Relaxed surfaces of FeB2 (Pmmn)

Miller indices refer to the conventional cell with roughly a = 4.4 Å, b = 2.7 Å, c = 3.7 Å. A slab's termination, or an adsorbate's site, needn't be the most stable one. Unless it was free, the lattice is the bulk crystal's, which may come from another functional.

A (110) slab (40 B and 20 Fe atoms), relaxed in r2SCAN:
60
Lattice="5.177 0 0 0 7.4748 0 0 0 24.5298" pbc="T T F"
B 3.393 1.303 7.224
B 0.804 2.434 7.224
B 3.393 5.04 7.224
B 0.804 6.172 7.224
Fe 1.595 0.564 7.65
Fe 4.184 3.173 7.65
Fe 1.595 4.301 7.65
Fe 4.184 6.911 7.65
B 4.936 1.31 7.909
B 2.348 2.428 7.909
B 4.936 5.047 7.909
B 2.348 6.165 7.909
B 1.954 1.347 9.427
B 4.543 2.391 9.427
B 1.954 5.084 9.427
B 4.543 6.128 9.427
Fe 0.109 0.554 9.927
Fe 2.697 3.183 9.927
Fe 0.109 4.292 9.927
Fe 2.697 6.92 9.927
B 3.452 1.342 10.394
B 0.863 2.395 10.394
B 3.452 5.08 10.394
B 0.863 6.133 10.394
B 0.42 1.338 11.778
B 3.009 2.4 11.778
B 0.42 5.075 11.778
B 3.009 6.137 11.778
Fe 3.762 0.559 12.265
Fe 1.173 3.178 12.265
Fe 3.762 4.297 12.265
Fe 1.173 6.916 12.265
B 1.926 1.338 12.752
B 4.515 2.4 12.752
B 1.926 5.075 12.752
B 4.515 6.137 12.752
B 4.072 1.342 14.136
B 1.483 2.395 14.136
B 4.072 5.08 14.136
B 1.483 6.133 14.136
Fe 2.238 0.554 14.602
Fe 4.826 3.183 14.602
Fe 2.238 4.292 14.602
Fe 4.826 6.92 14.602
B 0.393 1.347 15.102
B 2.981 2.391 15.102
B 0.393 5.084 15.102
B 2.981 6.128 15.102
B 2.588 1.31 16.621
B 5.176 2.428 16.621
B 2.588 5.047 16.621
B 5.176 6.165 16.621
Fe 0.751 0.564 16.88
Fe 3.34 3.173 16.88
Fe 0.751 4.301 16.88
Fe 3.34 6.911 16.88
B 4.131 1.303 17.306
B 1.543 2.434 17.306
B 4.131 5.04 17.306
B 1.543 6.172 17.306
